Relaxed structures from a DFT study of interstitial P in InP (F-43m)

They can include metastable forms and reference structures, such as a clean host or a free molecule. Learned potentials proposed many of the starting structures, and made any amorphous part.

A periodic cell (In256P257, charge -1), relaxed in r2SCAN:
513
Lattice="0 0 23.6271 23.6271 0 0 0 23.6271 0" pbc="T T T"
In -0.001 0 0.004
In 14.77 2.945 0.001
In 20.674 2.95 0.002
In 5.908 5.906 0
In 17.72 5.901 0.002
In 2.948 8.863 0.003
In 14.771 8.863 -0.001
In 11.816 11.817 -0.001
In 17.711 11.823 -0.002
In 8.861 14.769 0.001
In 14.766 14.773 0.001
In 20.669 14.774 0
In 5.908 17.722 0.004
In 11.815 17.721 0.002
In 17.72 17.723 0.002
In 23.624 17.725 0.004
In 2.95 20.677 0.009
In 8.864 20.669 0.002
In 14.768 20.672 0.002
In 20.673 20.673 0.004
In 11.817 23.622 0
In 17.721 23.623 0.004
P 4.417 1.42 1.413
P 1.467 4.418 1.449
P 7.404 4.419 1.449
P 10.377 7.392 1.433
P 22.065 7.366 1.388
P 4.435 13.32 1.439
P 10.341 1.472 1.471
P 16.244 1.471 1.479
P 22.153 1.478 1.48
P 13.296 4.426 1.473
P 19.197 4.425 1.48
P 4.428 7.383 1.473
P 16.245 7.383 1.475
P 7.398 10.344 1.453
P 13.296 10.342 1.474
P 19.184 10.344 1.465
P 1.456 10.352 1.453
P 10.34 13.294 1.475
P 16.24 13.299 1.478
P 22.144 13.297 1.47
P 1.474 16.248 1.475
P 7.384 16.243 1.48
P 13.291 16.247 1.479
P 19.195 16.25 1.479
P 4.429 19.197 1.48
P 10.339 19.194 1.48
P 16.245 19.199 1.48
P 22.149 19.201 1.482
P 7.387 22.144 1.474
P 13.292 22.147 1.478
P 1.476 22.157 1.487
P 19.199 22.15 1.481
In 23.496 8.881 2.83
In 5.914 2.879 2.856
In 11.82 2.946 2.949
In 2.939 5.895 2.944
In 8.918 5.899 2.892
In 5.922 8.861 2.93
In 11.82 8.862 2.948
In 8.861 11.813 2.949
In 20.656 11.826 2.945
In 2.94 11.862 2.902
In 2.945 0.021 2.969
In 20.678 0.001 2.957
In 17.721 2.949 2.954
In 0.005 2.958 2.96
In 14.771 5.905 2.951
In 20.681 5.898 2.961
In 17.724 8.859 2.952
In 14.77 11.817 2.955
In 5.908 14.76 2.957
In 11.814 14.769 2.955
In 17.715 14.776 2.954
In 23.623 14.769 2.951
In 2.954 17.717 2.958
In 8.858 17.721 2.957
In 14.767 17.723 2.956
In 20.674 17.723 2.957
In 0.001 20.677 2.959
In 5.904 20.677 2.956
In 11.815 20.67 2.955
In 17.723 20.674 2.957
In 8.866 23.621 2.952
In 14.769 23.622 2.955
P 1.302 7.382 4.236
P 4.47 4.346 4.294
P 7.49 7.413 4.342
P 4.467 10.42 4.337
P 7.389 1.474 4.413
P 13.295 1.472 4.43
P 19.199 1.477 4.432
P 10.347 4.425 4.42
P 16.247 4.429 4.43
P 22.168 4.437 4.447
P 13.295 7.384 4.426
P 19.2 7.383 4.428
P 10.352 10.348 4.425
P 16.247 10.337 4.429
P 22.126 10.354 4.408
P 1.464 13.29 4.424
P 7.387 13.283 4.435
P 13.295 13.297 4.431
P 19.187 13.3 4.429
P 4.429 16.236 4.434
P 10.337 16.245 4.432
P 22.15 16.247 4.43
P 16.244 16.252 4.433
P 1.479 19.198 4.433
P 7.38 19.197 4.432
P 13.291 19.197 4.433
P 19.201 19.202 4.434
P 10.34 22.145 4.43
P 16.246 22.149 4.433
P 4.429 22.157 4.43
P 22.159 22.16 4.437
P 1.497 1.518 4.458
In 2.877 8.886 5.57
In 6.039 5.846 5.704
In 0.011 0.025 5.907
In 5.905 0.015 5.901
In 17.725 0 5.908
In 8.861 2.954 5.902
In 14.771 2.952 5.906
In 20.683 2.957 5.905
In 2.986 3.051 5.922
In 0.048 5.929 5.92
In 11.82 5.903 5.9
In 17.727 5.906 5.908
In 8.887 8.866 5.907
In 14.77 8.861 5.907
In 20.686 8.859 5.902
In 0.004 11.791 5.916
In 5.909 11.806 5.925
In 11.819 11.822 5.909
In 17.725 11.812 5.908
In 2.953 14.747 5.907
In 8.861 14.765 5.907
In 14.771 14.771 5.909
In 20.675 14.767 5.906
In 0.006 17.715 5.91
In 5.905 17.715 5.909
In 11.812 17.721 5.908
In 17.725 17.724 5.908
In 2.954 20.68 5.909
In 8.855 20.676 5.908
In 14.769 20.673 5.908
In 20.683 20.679 5.908
In 11.815 23.624 5.905
P 3.915 6.806 6.462
P 1.514 10.279 7.303
P 4.427 1.495 7.373
P 10.34 1.474 7.378
P 16.246 1.476 7.383
P 22.147 1.479 7.393
P 7.395 4.448 7.37
P 13.294 4.428 7.383
P 19.203 4.431 7.385
P 10.356 7.384 7.383
P 16.246 7.384 7.383
P 22.157 7.384 7.383
P 7.395 10.319 7.396
P 13.294 10.34 7.384
P 19.202 10.336 7.381
P 4.426 13.273 7.393
P 10.34 13.294 7.389
P 16.246 13.292 7.383
P 22.147 13.288 7.374
P 1.48 16.233 7.383
P 7.38 16.236 7.386
P 13.291 16.246 7.384
P 19.199 16.246 7.382
P 4.43 19.197 7.383
P 10.333 19.197 7.383
P 16.245 19.197 7.383
P 22.157 19.197 7.383
P 13.291 22.148 7.383
P 19.199 22.148 7.384
P 1.48 22.161 7.384
P 7.38 22.158 7.38
P 1.514 4.488 7.464
P 3.914 7.959 8.303
In 5.909 2.962 8.842
In 0.047 8.839 8.848
In 2.986 11.716 8.844
In 2.954 0.021 8.86
In 8.861 0.003 8.86
In 20.675 0.001 8.861
In 11.819 2.946 8.858
In 0.004 2.976 8.85
In 17.725 2.955 8.858
In 8.887 5.901 8.859
In 14.77 5.907 8.86
In 20.686 5.908 8.865
In 11.82 8.864 8.867
In 17.727 8.861 8.859
In 8.861 11.813 8.865
In 14.771 11.815 8.861
In 20.683 11.81 8.862
In 0.011 14.742 8.86
In 5.904 14.752 8.865
In 11.815 14.77 8.862
In 17.725 14.767 8.859
In 2.954 17.714 8.857
In 8.855 17.718 8.859
In 14.769 17.721 8.859
In 20.683 17.716 8.858
In 0.006 20.679 8.857
In 5.905 20.679 8.858
In 11.812 20.673 8.858
In 17.725 20.67 8.858
In 14.771 23.623 8.858
In 6.038 8.921 9.062
In 2.876 5.882 9.197
P 1.464 1.477 10.343
P 7.388 1.485 10.331
P 13.295 1.471 10.336
P 19.187 1.467 10.338
P 10.352 4.42 10.341
P 16.247 4.43 10.338
P 13.295 7.383 10.341
P 19.2 7.385 10.338
P 10.347 10.342 10.346
P 16.247 10.338 10.337
P 22.168 10.331 10.32
P 1.497 13.249 10.308
P 13.295 13.295 10.337
P 19.199 13.291 10.334
P 4.429 16.237 10.337
P 10.34 16.25 10.337
P 16.246 16.246 10.334
P 22.159 16.234 10.33
P 1.479 19.197 10.333
P 7.38 19.198 10.335
P 13.291 19.197 10.334
P 19.201 19.192 10.333
P 10.337 22.15 10.335
P 16.244 22.143 10.334
P 22.15 22.148 10.337
P 4.429 22.159 10.333
P 4.467 4.348 10.43
P 22.126 4.414 10.358
P 7.489 7.354 10.424
P 7.389 13.293 10.353
P 1.301 7.385 10.532
P 4.47 10.421 10.472
In 5.908 0.007 11.809
In 11.814 -0.002 11.812
In 23.623 -0.001 11.815
In 20.656 2.941 11.821
In 8.861 2.954 11.818
In 14.77 2.951 11.811
In 5.922 5.906 11.837
In 11.82 5.905 11.818
In 17.724 5.908 11.815
In 2.939 8.872 11.823
In 14.771 8.863 11.815
In 20.681 8.869 11.806
In 0.005 11.809 11.807
In 11.82 11.821 11.817
In 17.721 11.819 11.812
In 2.945 14.747 11.798
In 8.866 14.773 11.815
In 14.769 14.772 11.811
In 20.678 14.766 11.81
In 0.001 17.717 11.807
In 5.904 17.717 11.811
In 11.815 17.724 11.812
In 17.723 17.72 11.81
In 2.954 20.678 11.809
In 8.858 20.674 11.81
In 14.767 20.671 11.811
In 20.674 20.671 11.81
In 17.715 23.619 11.812
In 2.94 2.905 11.864
In 23.496 5.886 11.937
In 8.918 8.868 11.874
In 5.914 11.887 11.91
P 4.435 1.447 13.328
P 10.34 1.474 13.291
P 16.24 1.469 13.289
P 22.144 1.471 13.297
P 1.456 4.415 13.314
P 7.398 4.423 13.314
P 13.296 4.425 13.292
P 19.184 4.424 13.302
P 4.428 7.385 13.294
P 10.376 7.375 13.333
P 16.245 7.384 13.292
P 1.466 10.35 13.317
P 7.404 10.348 13.317
P 13.296 10.342 13.293
P 19.197 10.343 13.287
P 10.341 13.295 13.295
P 16.244 13.297 13.288
P 22.153 13.29 13.286
P 1.476 16.237 13.28
P 13.292 16.248 13.288
P 19.199 16.244 13.286
P 7.387 16.25 13.293
P 4.429 19.198 13.286
P 10.339 19.2 13.287
P 16.245 19.196 13.287
P 22.149 19.194 13.285
P 1.474 22.146 13.292
P 13.291 22.147 13.287
P 19.195 22.145 13.288
P 7.384 22.152 13.286
P 22.065 7.401 13.379
P 4.417 13.347 13.353
In 8.861 -0.002 14.766
In 5.911 2.949 14.779
In 17.711 2.944 14.769
In 23.619 2.939 14.787
In 11.816 2.95 14.768
In 2.948 5.904 14.764
In 8.87 5.903 14.785
In 14.771 5.905 14.767
In 20.618 5.898 14.822
In 5.908 8.861 14.766
In 11.839 8.866 14.79
In 17.72 8.866 14.765
In 23.616 8.869 14.784
In 2.944 11.824 14.784
In 8.873 11.821 14.786
In 14.77 11.822 14.766
In 20.674 11.817 14.764
In -0.001 14.768 14.763
In 5.912 14.803 14.801
In 11.817 14.773 14.767
In 17.721 14.772 14.763
In 2.95 17.717 14.757
In 8.864 17.725 14.765
In 14.768 17.722 14.765
In 20.673 17.721 14.763
In 5.908 20.673 14.763
In 11.815 20.673 14.764
In 17.72 20.671 14.765
In 23.624 20.669 14.762
In 2.949 23.605 14.787
In 14.766 23.622 14.766
In 20.669 23.62 14.767
P 13.292 1.471 16.243
P 19.191 1.469 16.243
P 4.428 4.428 16.247
P 16.239 4.423 16.246
P 1.473 7.383 16.246
P 7.386 7.384 16.249
P 4.431 10.34 16.247
P 16.243 10.344 16.241
P 13.293 13.297 16.243
P 19.196 13.296 16.24
P 10.34 16.249 16.243
P 16.244 16.247 16.241
P 22.149 16.247 16.239
P 1.473 19.193 16.237
P 7.387 19.2 16.241
P 13.291 19.197 16.242
P 19.196 19.196 16.241
P 10.339 22.148 16.241
P 16.243 22.146 16.242
P 22.146 22.143 16.241
P 1.473 1.463 16.257
P 7.388 1.469 16.252
P 10.347 4.423 16.255
P 22.138 4.423 16.257
P 13.304 7.379 16.255
P 19.161 7.393 16.278
P 10.35 10.341 16.257
P 22.139 10.347 16.259
P 1.468 13.303 16.259
P 7.388 13.301 16.253
P 4.424 16.267 16.263
P 4.434 22.136 16.255
In 8.864 2.948 17.725
In 14.766 2.946 17.72
In 20.664 2.942 17.724
In 2.952 2.95 17.722
In 5.906 5.906 17.721
In 11.821 5.904 17.727
In 17.699 5.9 17.735
In 23.622 5.905 17.721
In 2.951 8.861 17.72
In 8.863 8.862 17.723
In 14.77 8.867 17.719
In 20.665 8.866 17.729
In 5.907 11.817 17.72
In 11.821 11.822 17.725
In 17.719 11.822 17.716
In 23.62 11.822 17.729
In 2.95 14.776 17.728
In 8.865 14.775 17.724
In 14.768 14.772 17.719
In 20.67 14.773 17.715
In 5.91 17.732 17.726
In 11.815 17.723 17.72
In 17.72 17.722 17.719
In 23.624 17.723 17.716
In 2.949 20.664 17.719
In 8.863 20.673 17.718
In 14.767 20.672 17.719
In 20.671 20.671 17.72
In 5.908 23.621 17.725
In 11.816 23.622 17.718
In 17.718 23.622 17.721
In 23.62 23.615 17.724
P 4.43 1.472 19.197
P 10.343 1.469 19.196
P 16.243 1.471 19.198
P 22.142 1.465 19.195
P 1.474 4.428 19.197
P 7.385 4.427 19.197
P 13.297 4.424 19.198
P 19.187 4.421 19.196
P 4.429 7.384 19.197
P 10.341 7.384 19.197
P 16.227 7.384 19.197
P 22.145 7.384 19.197
P 1.474 10.34 19.197
P 7.385 10.34 19.197
P 13.297 10.343 19.195
P 19.186 10.346 19.198
P 4.43 13.295 19.196
P 10.343 13.299 19.197
P 16.243 13.297 19.196
P 22.142 13.303 19.198
P 13.292 16.247 19.197
P 19.195 16.248 19.196
P 1.472 16.255 19.199
P 7.387 16.251 19.196
P 4.428 19.197 19.197
P 10.339 19.197 19.197
P 16.243 19.197 19.197
P 22.148 19.197 19.197
P 1.472 22.139 19.194
P 7.387 22.143 19.197
P 13.292 22.147 19.197
P 19.195 22.147 19.198
In 11.821 2.945 20.668
In 17.719 2.946 20.678
In 23.62 2.945 20.664
In 5.907 2.95 20.673
In 2.951 5.906 20.674
In 8.863 5.905 20.671
In 14.771 5.901 20.675
In 20.665 5.902 20.664
In 5.906 8.862 20.673
In 11.82 8.863 20.667
In 17.699 8.867 20.658
In 23.622 8.862 20.673
In 2.952 11.817 20.672
In 8.864 11.82 20.668
In 14.766 11.821 20.673
In 20.664 11.825 20.669
In 5.908 14.774 20.669
In 11.816 14.773 20.676
In 17.718 14.773 20.673
In 23.62 14.779 20.67
In 2.949 17.731 20.674
In 8.863 17.722 20.676
In 14.767 17.722 20.674
In 20.671 17.723 20.674
In 5.91 20.662 20.668
In 11.815 20.672 20.674
In 17.72 20.672 20.675
In 23.624 20.672 20.677
In 2.95 23.618 20.666
In 8.865 23.62 20.67
In 14.768 23.622 20.674
In 20.67 23.621 20.678
P 1.468 1.465 22.135
P 7.388 1.467 22.141
P 4.431 4.428 22.147
P 10.35 4.427 22.136
P 22.139 4.42 22.135
P 1.473 7.385 22.147
P 7.386 7.383 22.145
P 13.304 7.389 22.138
P 19.161 7.375 22.116
P 4.428 10.339 22.147
P 10.347 10.345 22.138
P 16.239 10.345 22.148
P 22.138 10.345 22.137
P 1.473 13.304 22.137
P 7.388 13.299 22.142
P 4.434 16.259 22.139
P 4.424 22.127 22.131
P 13.293 1.47 22.15
P 19.196 1.471 22.154
P 16.243 4.423 22.153
P 13.292 13.297 22.151
P 19.191 13.299 22.151
P 10.339 16.247 22.152
P 16.243 16.248 22.151
P 22.146 16.251 22.152
P 1.473 19.201 22.157
P 7.387 19.195 22.152
P 13.291 19.197 22.152
P 19.196 19.199 22.152
P 10.34 22.146 22.151
P 16.244 22.148 22.152
P 22.149 22.148 22.154
In 2.944 2.943 23.609
In 8.874 2.946 23.607
In 11.839 5.901 23.603
In 23.616 5.898 23.61
In 8.87 8.865 23.609
In 20.618 8.869 23.572
In 5.911 11.818 23.614
In 23.619 11.828 23.607
In 2.949 14.789 23.606
In 5.912 23.591 23.592
